Relaxed structures from a DFT study of these cases:
- N on O's site near the interface of amorphous HfO2 on amorphous InGaZn4O7
- N on O's site with added H near the interface of amorphous HfO2 on amorphous InGaZn4O7

They can include metastable forms and reference structures, such as a clean host or a free molecule. Learned potentials proposed many of the starting structures, and made any amorphous part.

A periodic cell (Ga11HHf40In11NO156Zn44, charge +1, net moment 1 μB), relaxed in r2SCAN:
264
Lattice="11 0 0 0 11 0 0 0 26.5684" pbc="T T T"
O 4.388 8.609 0.148
O 10.956 7.099 0.538
O 2.947 6.475 0.656
In 1.477 2.502 0.829
O 6.777 8.963 0.919
O 9.731 9.475 0.888
Zn 0.175 10.765 1.035
Zn 7.319 7.096 1.075
O 6.168 5.539 1.308
Zn 5.916 1.782 1.402
Zn 2.849 8.358 1.44
O 1.293 4.463 1.471
O 5.169 10.972 1.53
O 1.846 9.943 1.579
In 8.001 10.507 1.559
Zn 4.425 6.028 1.949
O 10.868 1.559 2.012
Zn 3.328 0.052 2.16
Zn 10.182 7.893 2.154
O 7.811 1.424 2.314
O 2.639 1.859 2.461
Zn 5.525 9.153 2.49
O 5.436 3.209 2.593
Ga 9.31 2.36 2.737
O 8.905 4.121 2.656
Zn 6.931 4.37 2.679
O 8.432 7.215 2.752
O 4.245 7.8 2.882
Zn 1.484 5.178 3.204
O 3.465 5.414 3.592
O 0.117 6.517 3.631
O 7.069 9.954 3.587
Zn 1.004 1.852 3.693
In 3.745 3.218 3.706
O 10.21 9.16 3.968
O 4.018 10.569 4.019
In 9.066 5.677 4.11
Zn 8.142 8.547 4.294
Zn 5.807 0.254 4.356
O 1.731 3.528 4.436
O 9.972 1.888 4.484
O 7.093 4.909 4.608
Ga 3.641 7.035 4.593
O 2.193 8.341 4.593
Zn 10.146 10.953 4.584
Ga 0.403 7.948 4.765
O 1.298 0.3 5.049
O 5.033 2.067 5.023
Ga 2.75 10.023 5.153
Zn 6.336 3.407 5.448
O 8.3 7.201 5.653
O 5.061 7.399 5.716
Zn 1.06 4.678 5.911
O 10.062 4.948 5.854
Zn 9.556 3.062 6.074
Zn 6.537 6.159 6.098
O 2.425 6.063 6.234
O 8.961 10.79 6.207
O 5.992 10.86 6.378
Ga 1.195 1.328 6.62
O 0.158 7.818 6.583
Zn 4.652 1.342 6.749
O 7.731 2.527 6.76
Zn 5.383 8.989 6.756
H 9.677 0.029 6.853
O 0.449 2.966 6.915
O 5.344 4.513 6.868
O 3.272 9.477 6.901
Ga 7.527 0.662 7.03
In 9.456 6.547 7.326
O 2.858 1.139 7.407
Zn 3.704 5.268 7.479
Zn 2.111 7.662 7.491
N 0.086 0.233 7.719
Zn 10.642 9.338 7.672
O 7.604 5.572 7.96
In 6.567 3.697 8.424
O 6.369 8.388 8.363
O 5.255 2.012 8.487
Ga 2.708 10.494 8.481
Zn 0.636 3.861 8.71
O 10.667 5.529 8.722
O 7.727 0.329 8.798
O 3.473 6.951 8.848
O 9.434 8.333 8.817
O 1.371 9.177 8.799
O 2.606 4.154 8.872
Zn 3.332 2.379 9.221
Ga 0.24 0.923 9.491
Zn 4.67 8.371 9.481
In 6.763 6.49 9.631
O 4.196 10.256 9.617
Zn 5.706 0.624 9.75
O 10.673 2.599 9.831
In 7.738 9.383 9.805
O 2.059 0.791 9.857
O 5.337 4.93 10.003
O 7.363 3.17 10.408
In 3.274 5.533 10.441
Zn 8.264 1.409 10.462
Ga 10.297 5.922 10.452
In 10.948 8.965 10.516
O 10.121 10.893 10.476
O 8.451 6.139 10.888
O 6.07 8.017 10.878
O 4.135 2.086 11.02
O 0.601 7.084 11.044
O 6.919 0.003 11.132
Zn 5.583 3.411 11.372
O 8.931 8.884 11.538
In 3.311 10.982 11.557
Zn 8.425 4.292 11.66
O 10.425 4.565 11.722
Zn 10.773 2.644 11.798
O 1.581 9.755 11.918
O 2.3 4.582 12.056
O 3.741 6.883 12.093
Zn 2.112 7.933 12.206
O 9.067 1.646 12.317
Zn 9.336 10.672 12.302
Zn 2.769 2.664 12.394
Zn 8.302 7.388 12.574
Ga 5.178 7.957 12.607
O 4.707 9.746 12.586
O 1.033 1.811 12.96
Zn 6.363 10.798 12.981
Zn 0.543 5.46 13.084
O 5.137 4.026 13.165
O 3.71 0.95 13.449
O 6.557 7.023 13.432
O 8.17 4.125 13.573
Zn 3.474 5.127 13.608
Zn 1.023 10.877 13.721
O 6.536 1.633 13.804
O 1.393 7.112 13.783
Ga 8.264 2.299 13.908
O 9.572 6.66 13.879
O 10.206 9.973 13.879
Zn 6.467 5.088 14.005
O 7.173 9.59 14.283
O 2.947 3.213 14.386
Zn 10.75 8.126 14.36
O 10.922 4.26 14.627
Zn 4.07 10.268 14.618
Hf 4.799 2.248 14.691
O 4.524 8.211 14.708
O 2.177 9.716 14.867
Hf 1.136 2.695 14.986
O 9.328 1.524 15.193
Hf 9.278 5.257 15.35
O 3.11 5.757 15.43
Hf 2.585 7.712 15.434
Hf 8.747 10.321 15.39
Hf 6.513 7.845 15.544
O 0.993 0.857 15.602
O 7.268 5.895 15.626
O 4.75 0.687 16.015
O 5.104 3.775 16.034
O 8.475 8.339 16.118
O 8.194 3.745 16.22
O 0.655 7.922 16.166
O 7.526 0.468 16.536
O 10.264 9.985 16.623
O 1.831 3.319 16.803
Hf 1.321 10.279 16.879
O 5.372 6.577 17.012
O 5.875 9.109 17.012
Hf 3.382 4.644 17.125
O 9.815 6.017 17.127
Hf 8.728 2.063 17.237
O 2.913 8.79 17.183
Hf 6.602 4.714 17.383
Hf 10.113 8.02 17.483
Hf 5.84 0.077 17.667
O 1.952 0.703 18.086
O 10.241 3.509 18.069
Hf 4.471 7.927 18.197
O 10.162 1.021 18.289
O 7.242 2.874 18.337
O 2.965 6.24 18.31
Hf 0.906 2.307 18.512
O 4.882 4.274 18.497
O 0.35 9.381 18.647
O 7.68 5.816 18.74
O 8.753 8.665 18.919
O 7.498 0.3 18.996
O 4.733 9.881 18.973
O 5.088 1.492 19.205
O 2.31 3.807 19.212
Hf 9.56 5.108 19.188
O 0.264 6.827 19.305
Hf 9.356 10.604 19.567
O 5.628 7.413 19.834
Hf 4.182 3.23 20.086
Hf 1.83 5.67 20.086
Hf 7.202 1.986 20.321
Hf 7.655 7.686 20.295
O 8.64 3.636 20.39
Hf 1.07 8.775 20.387
O 0.623 1.996 20.512
O 2.743 7.564 20.621
O 2.39 10.314 20.564
Hf 4.35 10.97 20.56
O 10.939 4.667 20.741
O 8.979 1.119 20.847
O 8.969 6.397 20.939
O 5.889 3.413 21.108
O 10.869 10.341 21.051
O 3.326 1.672 21.178
O 3.565 4.995 21.193
O 8.339 9.513 21.286
O 6.157 0.513 21.431
Hf 10.008 2.737 21.568
Hf 4.681 7.367 21.671
Hf 1.576 0.722 21.834
O 4.7 9.436 21.89
O 10.947 7.973 22.06
O 6.7 7.976 22.162
O 1.398 5.928 22.314
Hf 10.207 5.888 22.469
O 7.843 2.52 22.673
O 5.736 5.875 22.651
Hf 6.581 10.029 22.714
Hf 9.876 9.86 22.843
O 10.833 1.14 22.95
O 1.717 3.234 22.94
Hf 6.533 4.058 22.972
O 1.622 9.71 22.993
Hf 2.94 4.659 23.138
O 10.292 3.93 23.209
O 8.267 5.473 23.442
O 3.563 7.287 23.365
Hf 1.533 7.698 23.457
O 4.614 3.469 23.628
O 8.271 10.87 23.566
O 2.375 0.981 23.771
O 8.833 8.249 23.775
Hf 7.099 7.064 24.088
O 5.711 0.582 24.236
Hf 0.523 2.465 24.482
O 10.957 6.705 24.475
O 6.041 8.878 24.511
Hf 7.752 1.501 24.645
O 10.769 9.669 24.738
Hf 4.056 1.872 24.847
Zn 9.124 4.136 24.902
O 2.46 5.671 24.855
O 7.168 3.566 24.974
Hf 1.833 10.423 24.977
O 9.535 2.084 25.114
O 5.592 6.11 25.261
O 2.14 8.411 25.283
Hf 3.906 7.162 25.468
O 2.383 2.912 25.565
Hf 9.85 8.081 25.627
O 10.971 4.096 25.743
O 3.647 0.016 25.777
O 8.187 6.989 25.904
O 0.82 0.865 26.048
Hf 5.546 10.177 26.058
O 7.265 0.394 26.321
Zn 5.888 4.39 26.256
O 5.084 2.6 26.385
Hf 1.092 5.625 26.394

A periodic cell (Ga11HHf40In11NO156Zn44, charge +1, net moment 1 μB), relaxed in r2SCAN:
264
Lattice="11 0 0 0 11 0 0 0 26.5684" pbc="T T T"
O 4.371 8.581 0.159
O 10.924 7.099 0.556
O 2.902 6.44 0.713
In 1.386 2.517 0.843
O 9.685 9.48 0.868
O 6.721 8.942 0.962
Zn 7.319 7.089 1.127
Zn 0.124 10.762 1.052
O 6.153 5.528 1.329
O 1.874 9.962 1.377
Zn 5.9 1.79 1.475
O 1.173 4.47 1.491
Zn 2.862 8.348 1.5
O 5.17 10.99 1.504
In 7.961 10.469 1.638
O 10.822 1.54 2.029
Zn 4.403 5.936 2.014
Zn 3.317 0.066 2.106
Zn 10.116 7.944 2.184
O 7.769 1.421 2.34
O 2.598 1.873 2.438
O 5.308 3.275 2.539
Zn 5.506 9.079 2.579
O 8.859 4.099 2.689
Zn 6.894 4.334 2.717
Ga 9.277 2.341 2.82
O 8.399 7.238 2.756
O 4.212 7.707 2.912
Zn 1.494 5.476 3.016
O 3.328 5.322 3.635
O 0.091 6.59 3.599
O 7.018 9.921 3.597
Zn 1.008 1.729 3.679
In 3.715 3.121 3.809
O 10.234 9.213 3.907
O 4.006 10.545 3.949
In 9.009 5.74 4.098
Zn 5.798 0.23 4.375
O 9.988 1.902 4.54
O 2.188 8.338 4.542
O 7.063 4.897 4.617
Zn 8.232 8.82 4.632
Ga 3.566 6.976 4.681
Ga 0.389 8.011 4.752
Zn 10.213 10.956 4.818
O 1.291 0.231 5.04
O 5.13 2.034 5.01
O 1.931 3.003 4.95
Ga 2.752 10.017 5.133
Zn 6.415 3.367 5.506
O 8.271 7.208 5.677
O 5.04 7.355 5.72
O 10.092 5.021 5.78
Zn 1.102 4.65 5.895
Zn 9.574 3.149 6.106
Zn 6.537 6.151 6.115
O 8.84 10.345 6.063
O 2.42 6.094 6.212
O 5.988 10.83 6.385
Ga 1.302 1.59 6.459
O 0.121 7.954 6.561
O 7.801 2.419 6.726
Zn 5.357 8.968 6.736
Zn 4.701 1.331 6.759
Ga 7.665 0.487 6.91
O 5.358 4.503 6.88
O 3.311 9.487 6.855
O 0.4 3.132 7.014
O 2.877 1.161 7.348
In 9.492 6.617 7.315
H 10.139 1.04 7.39
Zn 10.35 9.629 7.402
N 10.996 0.508 7.547
Zn 3.723 5.316 7.491
Zn 2.012 7.723 7.529
O 7.65 5.539 7.96
O 6.37 8.35 8.331
In 6.6 3.677 8.428
Ga 2.706 10.527 8.414
O 5.25 2.042 8.499
O 7.728 0.302 8.727
O 10.697 5.645 8.741
O 9.438 8.443 8.729
O 1.403 9.229 8.735
Zn 0.645 3.958 8.773
O 3.47 6.954 8.824
O 2.629 4.196 8.889
Zn 3.337 2.402 9.202
Ga 0.277 0.998 9.372
Zn 4.657 8.388 9.434
Zn 5.777 0.572 9.617
In 6.766 6.491 9.597
O 4.215 10.282 9.562
O 2.077 0.83 9.794
In 7.746 9.377 9.77
O 10.703 2.649 9.856
O 5.361 4.937 10.019
In 10.977 9.017 10.305
Zn 8.32 1.389 10.412
O 7.392 3.153 10.408
In 3.304 5.556 10.445
O 10.153 10.959 10.382
Ga 10.301 5.988 10.477
O 6.071 8.035 10.84
O 8.446 6.165 10.883
O 4.093 2.138 11.037
O 0.583 7.179 11.04
O 6.939 0.019 11.078
Zn 5.594 3.391 11.357
In 3.346 0.028 11.5
O 8.967 8.913 11.487
Zn 8.448 4.304 11.632
O 10.442 4.613 11.729
Zn 10.793 2.668 11.789
O 1.607 9.84 11.907
O 2.31 4.627 12.082
O 3.724 6.934 12.077
Zn 2.081 7.998 12.166
Zn 9.446 10.676 12.231
O 9.099 1.643 12.295
Zn 2.762 2.699 12.403
Zn 8.311 7.437 12.539
Ga 5.184 7.985 12.547
O 4.722 9.776 12.569
Zn 6.399 10.806 12.921
O 1.034 1.865 12.998
Zn 0.6 5.467 13.075
O 5.158 4.038 13.162
O 3.717 0.975 13.449
O 6.552 7.056 13.405
O 8.197 4.138 13.563
Zn 3.509 5.149 13.61
Zn 1.06 10.911 13.685
O 6.551 1.634 13.778
O 1.394 7.153 13.763
Ga 8.276 2.304 13.853
O 9.542 6.706 13.885
O 10.223 10.013 13.871
Zn 6.495 5.117 13.964
Zn 10.751 8.159 14.307
O 7.163 9.607 14.273
O 2.971 3.242 14.413
O 10.951 4.307 14.648
Zn 4.084 10.291 14.579
Hf 4.819 2.254 14.674
O 4.518 8.24 14.716
O 2.184 9.768 14.883
Hf 1.156 2.73 15.004
O 9.308 1.55 15.179
Hf 9.287 5.289 15.333
O 3.117 5.793 15.428
Hf 2.579 7.749 15.402
Hf 8.742 10.356 15.355
Hf 6.506 7.865 15.509
O 0.975 0.9 15.632
O 7.263 5.918 15.61
O 4.769 0.702 16.012
O 5.129 3.788 16.034
O 0.638 7.975 16.142
O 8.461 8.374 16.109
O 8.211 3.789 16.242
O 7.537 0.474 16.549
O 10.235 10.032 16.622
O 1.86 3.339 16.841
Hf 1.3 10.29 16.861
O 5.365 6.551 17.019
O 5.869 9.098 17.008
Hf 3.413 4.662 17.1
O 9.812 6.042 17.131
Hf 8.745 2.08 17.206
O 2.892 8.765 17.191
Hf 6.604 4.719 17.369
Hf 10.075 8.052 17.436
Hf 5.841 0.061 17.654
O 1.942 0.688 18.105
O 10.261 3.522 18.07
Hf 4.462 7.917 18.185
O 10.137 1.04 18.321
O 7.239 2.838 18.316
O 2.973 6.211 18.344
Hf 0.913 2.299 18.528
O 4.887 4.248 18.504
O 0.313 9.382 18.638
O 7.685 5.814 18.768
O 8.752 8.633 18.934
O 7.477 0.24 19.014
O 4.722 9.866 18.968
O 5.088 1.473 19.219
Hf 9.571 5.097 19.194
O 2.302 3.765 19.286
O 0.29 6.821 19.361
Hf 9.351 10.584 19.564
O 5.616 7.393 19.835
Hf 4.178 3.204 20.083
Hf 1.846 5.647 20.104
Hf 7.194 1.951 20.278
Hf 7.649 7.631 20.284
O 8.634 3.6 20.378
Hf 1.05 8.731 20.357
O 0.614 1.962 20.536
O 2.384 10.271 20.574
Hf 4.346 10.938 20.564
O 2.736 7.548 20.658
O 10.933 4.646 20.755
O 8.954 1.084 20.864
O 8.958 6.358 20.988
O 5.897 3.369 21.117
O 10.867 10.304 21.062
O 3.323 1.633 21.198
O 3.606 5.009 21.202
O 8.333 9.479 21.301
O 6.156 0.488 21.438
Hf 9.99 2.703 21.571
Hf 4.678 7.33 21.667
Hf 1.572 0.672 21.839
O 4.702 9.401 21.897
O 10.959 7.952 22.071
O 6.698 7.935 22.159
O 1.404 5.903 22.334
Hf 10.237 5.863 22.484
O 7.885 2.511 22.728
O 5.764 5.837 22.661
Hf 6.598 9.985 22.688
Hf 9.88 9.801 22.844
O 10.84 1.13 22.964
O 1.784 3.251 23.004
Hf 6.525 4.008 22.959
O 1.639 9.704 23.041
O 10.331 3.901 23.206
Hf 2.995 4.691 23.155
O 3.571 7.21 23.385
O 8.272 5.386 23.531
Hf 1.549 7.693 23.458
O 4.633 3.443 23.644
O 8.282 10.821 23.581
O 2.354 0.967 23.806
O 8.851 8.175 23.758
Hf 7.091 7.043 24.1
O 5.73 0.587 24.247
Hf 0.574 2.437 24.474
O 10.977 6.678 24.5
O 6.071 8.862 24.511
Hf 7.735 1.413 24.671
O 10.765 9.632 24.746
Hf 4.038 1.832 24.823
Zn 9.124 4.056 24.853
O 2.477 5.612 24.905
O 7.142 3.494 25.025
Hf 1.827 10.392 25.048
O 9.521 2.112 25.119
O 5.581 6.082 25.268
O 2.141 8.364 25.291
Hf 3.882 7.116 25.516
O 2.438 2.849 25.642
O 0.002 4.049 25.738
Hf 9.831 8.067 25.654
O 3.67 10.998 25.764
O 8.147 7.006 25.921
O 0.775 0.864 26.037
Hf 5.56 10.135 26.09
O 7.309 0.311 26.328
Zn 5.913 4.416 26.289
O 5.2 2.595 26.365
Hf 1.05 5.632 26.379

A periodic cell (Ga11HHf40In11NO156Zn44, charge +1, net moment 1 μB), relaxed in r2SCAN:
264
Lattice="11 0 0 0 11 0 0 0 26.5684" pbc="T T T"
O 4.392 8.62 0.106
O 2.952 6.473 0.641
O 10.952 7.121 0.568
In 1.47 2.529 0.828
O 6.777 8.973 0.881
O 9.715 9.503 0.875
Zn 0.159 10.786 1.017
Zn 7.319 7.107 1.094
O 6.17 5.536 1.319
Zn 5.861 1.821 1.435
Zn 2.841 8.377 1.364
O 1.303 4.486 1.492
O 1.849 9.965 1.516
In 7.981 10.528 1.548
O 5.162 10.995 1.499
Zn 4.393 5.961 1.925
O 10.848 1.585 1.984
Zn 3.319 0.073 2.132
Zn 10.158 7.946 2.175
O 7.763 1.464 2.266
Zn 5.536 9.176 2.446
O 2.598 1.87 2.489
O 5.346 3.261 2.611
Ga 9.281 2.36 2.695
O 8.88 4.126 2.675
Zn 6.9 4.353 2.702
O 8.411 7.262 2.774
O 4.27 7.797 2.79
Zn 1.445 5.157 3.251
O 3.418 5.437 3.64
O 7.055 9.966 3.551
Zn 0.951 1.833 3.694
O 0.092 6.468 3.706
In 3.681 3.213 3.77
O 10.27 9.136 3.919
O 4.008 10.512 3.961
In 9.021 5.717 4.103
Zn 5.781 0.22 4.367
O 9.914 1.838 4.445
Zn 8.177 8.663 4.416
O 1.658 3.499 4.535
Ga 3.718 7.125 4.461
O 7.087 4.843 4.643
O 2.209 8.292 4.63
Zn 10.092 10.906 4.673
Ga 0.405 7.924 4.797
O 1.287 0.266 5.019
O 4.966 2.029 5.034
Ga 2.758 10.002 5.137
Zn 6.269 3.357 5.468
O 8.246 7.184 5.661
O 5.023 7.362 5.714
Zn 9.347 3.055 5.891
O 9.972 4.891 5.869
Zn 0.928 4.678 5.962
Zn 6.514 6.127 6.094
O 8.851 10.402 6.076
O 5.989 10.822 6.365
O 2.179 5.983 6.53
Ga 1.176 1.168 6.63
O 0.018 7.9 6.591
O 7.69 2.395 6.714
Zn 4.652 1.255 6.77
Zn 5.344 8.968 6.761
Ga 7.644 0.481 6.942
O 0.237 2.784 6.936
O 5.336 4.519 6.894
O 3.353 9.592 6.865
In 9.428 6.541 7.324
O 2.83 1.192 7.421
Zn 10.078 9.512 7.366
Zn 3.705 5.319 7.486
Zn 1.839 7.55 7.687
N 0.123 0.107 7.78
H 10.839 2.681 7.832
O 7.634 5.508 7.981
O 6.342 8.321 8.347
In 6.581 3.645 8.421
O 5.248 1.996 8.486
Ga 2.733 10.458 8.47
O 7.72 0.246 8.754
O 10.694 5.615 8.763
O 9.369 8.349 8.801
O 1.468 9.122 8.832
O 3.491 6.909 8.898
O 2.709 4.142 8.968
Zn 0.837 4.141 9.118
Zn 3.37 2.336 9.235
Ga 0.321 0.892 9.503
Zn 4.644 8.354 9.479
In 6.752 6.473 9.607
O 4.239 10.247 9.603
Zn 5.757 0.571 9.666
O 10.8 2.625 9.7
In 7.678 9.336 9.836
O 2.119 0.763 9.871
O 5.413 4.882 10.047
In 10.934 9.005 10.345
Zn 8.283 1.325 10.447
O 7.411 3.101 10.386
In 3.414 5.528 10.512
Ga 10.228 6.023 10.487
O 10.129 10.962 10.491
O 8.408 6.139 10.913
O 6.063 8.004 10.876
O 4.149 2.08 11.053
O 0.534 7.162 11.065
O 6.916 10.993 11.118
Zn 5.639 3.333 11.397
O 8.948 8.897 11.518
Zn 8.435 4.265 11.627
O 10.454 4.558 11.637
In 3.355 10.976 11.558
Zn 10.753 2.626 11.756
O 1.591 9.793 11.907
O 2.308 4.592 12.055
O 3.732 6.914 12.125
Zn 2.067 7.957 12.183
O 9.082 1.64 12.31
Zn 9.399 10.653 12.315
Zn 2.774 2.663 12.388
Zn 8.305 7.429 12.585
Ga 5.181 7.968 12.626
O 4.742 9.759 12.599
O 1.031 1.826 12.924
Zn 6.397 10.804 12.981
Zn 0.568 5.435 13.052
O 5.147 4.027 13.162
O 6.569 7.033 13.433
O 3.709 0.945 13.468
O 8.187 4.121 13.541
Zn 3.476 5.113 13.632
Zn 1.061 10.864 13.684
O 6.548 1.643 13.788
O 1.404 7.094 13.771
Ga 8.282 2.299 13.904
O 9.577 6.653 13.857
O 10.231 9.963 13.898
Zn 6.487 5.095 13.975
Zn 10.765 8.108 14.343
O 7.204 9.589 14.277
O 2.949 3.212 14.378
O 10.927 4.25 14.589
Zn 4.088 10.269 14.623
Hf 4.806 2.247 14.687
O 4.545 8.21 14.709
O 2.199 9.706 14.854
Hf 1.135 2.682 14.969
O 9.349 1.525 15.187
Hf 9.286 5.25 15.325
O 3.118 5.752 15.444
Hf 2.598 7.709 15.416
Hf 8.771 10.314 15.399
Hf 6.534 7.842 15.547
O 1.008 0.838 15.57
O 7.277 5.887 15.609
O 4.769 0.69 16.015
O 5.097 3.769 16.04
O 8.494 8.332 16.116
O 8.197 3.737 16.196
O 0.669 7.929 16.154
O 7.543 0.469 16.531
O 10.275 9.983 16.65
O 1.823 3.308 16.788
Hf 1.334 10.267 16.86
O 5.398 6.583 17.01
O 5.894 9.113 17.012
Hf 3.379 4.631 17.132
O 9.825 6.006 17.097
Hf 8.738 2.067 17.231
O 2.93 8.784 17.166
Hf 6.61 4.717 17.371
Hf 10.14 8.001 17.488
Hf 5.854 0.079 17.664
O 1.953 0.697 18.07
O 10.248 3.508 18.059
Hf 4.483 7.93 18.188
O 10.169 1.023 18.289
O 7.254 2.881 18.329
O 2.975 6.241 18.31
Hf 0.911 2.301 18.504
O 4.894 4.283 18.496
O 0.397 9.349 18.647
O 7.698 5.823 18.726
O 8.775 8.665 18.916
O 7.507 0.306 18.994
O 4.736 9.887 18.968
O 5.099 1.5 19.201
O 2.321 3.811 19.191
Hf 9.58 5.113 19.174
O 0.24 6.782 19.264
Hf 9.36 10.608 19.566
O 5.634 7.412 19.828
Hf 4.192 3.24 20.082
Hf 1.832 5.675 20.073
Hf 7.213 1.999 20.317
Hf 7.665 7.681 20.28
O 8.652 3.642 20.383
Hf 1.094 8.804 20.403
O 0.632 2.004 20.508
O 2.744 7.565 20.613
O 2.403 10.332 20.577
Hf 4.366 10.983 20.556
O 10.946 4.666 20.744
O 8.987 1.126 20.843
O 8.975 6.396 20.935
O 10.876 10.355 21.049
O 5.898 3.425 21.104
O 3.34 1.684 21.177
O 3.558 4.991 21.19
O 8.347 9.517 21.279
O 6.171 0.521 21.425
Hf 10.014 2.747 21.566
Hf 4.69 7.375 21.666
Hf 1.587 0.746 21.84
O 4.718 9.44 21.877
O 6.715 7.971 22.147
O 10.949 7.977 22.059
O 1.397 5.934 22.314
Hf 10.209 5.892 22.464
O 7.85 2.535 22.663
O 5.733 5.884 22.652
Hf 6.608 10.024 22.69
Hf 9.894 9.87 22.847
O 1.714 3.227 22.929
O 10.839 1.147 22.952
Hf 6.535 4.068 22.969
O 1.614 9.714 22.996
Hf 2.93 4.658 23.133
O 10.297 3.939 23.214
O 8.271 5.482 23.438
O 3.562 7.304 23.358
Hf 1.528 7.699 23.467
O 8.284 10.884 23.546
O 4.613 3.481 23.624
O 2.384 0.987 23.773
O 8.835 8.266 23.783
Hf 7.11 7.074 24.09
O 5.714 0.605 24.23
Hf 0.523 2.473 24.486
O 10.953 6.715 24.492
O 6.054 8.891 24.483
Hf 7.757 1.506 24.634
O 10.772 9.679 24.745
Hf 4.062 1.884 24.847
O 2.445 5.684 24.845
Zn 9.128 4.146 24.903
O 7.171 3.572 24.968
Hf 1.838 10.432 24.984
O 9.538 2.099 25.114
O 5.601 6.117 25.26
O 2.135 8.414 25.29
Hf 3.914 7.159 25.447
O 2.385 2.927 25.564
Hf 9.844 8.097 25.642
O 3.652 0.03 25.769
O 10.977 4.105 25.76
O 8.187 6.992 25.911
O 0.823 0.884 26.04
Hf 5.557 10.191 26.029
O 7.287 0.379 26.286
Zn 5.907 4.4 26.255
O 5.083 2.62 26.39
Hf 1.085 5.648 26.404
